Relaxed structures: monolayer SnSe on Ta(110)

The learned potential PET-MAD placed the sheet on the contact. DFT then relaxed the sheet and the contact's outer planes.

The sheet on a slab of the contact (Se10Sn10Ta48), relaxed in r2SCAN+rVV10:
68
Lattice="-8.3263 4.5003 0 -4.1631 -9.0005 0 0 0 27.6097" pbc="T T F"
Ta -3.469 -7.5 7.028
Ta -7.632 -5.25 7.028
Ta -4.857 -4.875 7.028
Ta -2.082 -4.5 7.028
Ta -9.02 -2.625 7.028
Ta -6.245 -2.25 7.028
Ta -3.469 -1.875 7.028
Ta -0.694 -1.5 7.028
Ta -7.632 0.375 7.028
Ta -4.857 0.75 7.028
Ta -2.082 1.125 7.028
Ta -6.245 3.375 7.028
Ta -5.551 -6.375 9.245
Ta -2.775 -6 9.245
Ta -9.714 -4.125 9.245
Ta -6.939 -3.75 9.245
Ta -4.163 -3.375 9.245
Ta -1.388 -3 9.245
Ta -8.326 -1.125 9.245
Ta -5.551 -0.75 9.245
Ta -2.775 -0.375 9.245
Ta 0 0 9.245
Ta -6.939 1.875 9.245
Ta -4.163 2.25 9.245
Ta -3.469 -7.5 11.557
Ta -7.632 -5.25 11.557
Ta -4.857 -4.875 11.557
Ta -2.082 -4.5 11.557
Ta -9.02 -2.625 11.557
Ta -6.245 -2.25 11.557
Ta -3.469 -1.875 11.557
Ta -0.694 -1.5 11.557
Ta -7.632 0.375 11.557
Ta -4.857 0.75 11.557
Ta -2.082 1.125 11.557
Ta -6.245 3.375 11.557
Ta -8.324 -6.726 13.736
Ta -2.853 -5.91 13.807
Ta -6.918 -3.795 13.808
Ta -5.554 -0.752 13.772
Ta -9.694 1.503 13.796
Ta -8.268 4.427 13.829
Ta -4.166 -3.313 13.85
Ta -8.346 -1.132 13.944
Ta -6.915 1.833 13.875
Ta -5.591 -6.43 13.973
Ta -9.687 -4.068 13.992
Ta -2.76 -0.398 13.951
Se -6.363 -2.221 15.72
Se -4.698 0.747 15.662
Se -5.455 -8.287 15.879
Se -9.885 -2.198 15.851
Sn -7.672 -5.274 16.119
Sn -4.42 -4.992 16.174
Sn -6.762 3.51 16.16
Sn -3.209 -2.209 16.279
Sn -7.795 0.547 16.346
Se -9.62 1.637 17.942
Se -7.278 -6.257 18.572
Se -11.076 -4.969 18.607
Sn -9.217 -2.941 18.56
Se -4.142 -1.188 18.59
Sn -1.77 0.306 18.717
Sn -6.178 0.622 18.881
Sn -5.088 -4.589 18.977
Se -3.009 -6.156 19.821
Se -7.719 -1.019 20.346
Sn -9.88 0.498 20.517

The sheet on a slab of the contact (Se10Sn10Ta60), relaxed in r2SCAN+rVV10:
80
Lattice="-8.3263 4.5003 0 -4.1631 -9.0005 0 0 0 29.9324" pbc="T T F"
Ta -5.551 -6.375 7.041
Ta -2.775 -6 7.041
Ta -9.714 -4.125 7.041
Ta -6.939 -3.75 7.041
Ta -4.163 -3.375 7.041
Ta -1.388 -3 7.041
Ta -8.326 -1.125 7.041
Ta -5.551 -0.75 7.041
Ta -2.775 -0.375 7.041
Ta 0 0 7.041
Ta -6.939 1.875 7.041
Ta -4.163 2.25 7.041
Ta -3.469 -7.5 9.248
Ta -7.632 -5.25 9.248
Ta -4.857 -4.875 9.248
Ta -2.082 -4.5 9.248
Ta -9.02 -2.625 9.248
Ta -6.245 -2.25 9.248
Ta -3.469 -1.875 9.248
Ta -0.694 -1.5 9.248
Ta -7.632 0.375 9.248
Ta -4.857 0.75 9.248
Ta -2.082 1.125 9.248
Ta -6.245 3.375 9.248
Ta -5.551 -6.375 11.573
Ta -2.775 -6 11.573
Ta -9.714 -4.125 11.573
Ta -6.939 -3.75 11.573
Ta -4.163 -3.375 11.573
Ta -1.388 -3 11.573
Ta -8.326 -1.125 11.573
Ta -5.551 -0.75 11.573
Ta -2.775 -0.375 11.573
Ta 0 0 11.573
Ta -6.939 1.875 11.573
Ta -4.163 2.25 11.573
Ta -3.469 -7.5 13.876
Ta -7.632 -5.25 13.876
Ta -4.857 -4.875 13.876
Ta -2.082 -4.5 13.876
Ta -9.02 -2.625 13.876
Ta -6.245 -2.25 13.876
Ta -3.469 -1.875 13.876
Ta -0.694 -1.5 13.876
Ta -7.632 0.375 13.876
Ta -4.857 0.75 13.876
Ta -2.082 1.125 13.876
Ta -6.245 3.375 13.876
Ta -8.332 -6.726 16.046
Ta -2.85 -5.917 16.123
Ta -6.913 -3.795 16.125
Ta -5.557 -0.752 16.093
Ta -9.693 1.502 16.115
Ta -8.277 4.433 16.139
Ta -4.162 -3.312 16.169
Ta -6.927 1.834 16.204
Ta -5.589 -6.43 16.29
Ta -9.692 -4.061 16.316
Ta -8.347 -1.121 16.272
Ta -2.766 -0.403 16.27
Se -6.378 -2.214 18.043
Se -4.703 0.755 17.98
Se -5.464 -8.287 18.194
Se -9.881 -2.182 18.173
Sn -7.689 -5.275 18.422
Sn -4.425 -4.986 18.489
Sn -6.772 3.527 18.484
Sn -3.227 -2.196 18.605
Sn -7.782 0.56 18.687
Se -9.624 1.669 20.255
Se -7.299 -6.231 20.87
Se -11.111 -4.918 20.928
Sn -9.254 -2.883 20.907
Se -4.163 -1.184 20.917
Sn -1.782 0.32 21.033
Sn -6.18 0.648 21.228
Sn -5.117 -4.556 21.28
Se -3.031 -6.097 22.161
Se -7.744 -0.96 22.701
Sn -9.901 0.563 22.842
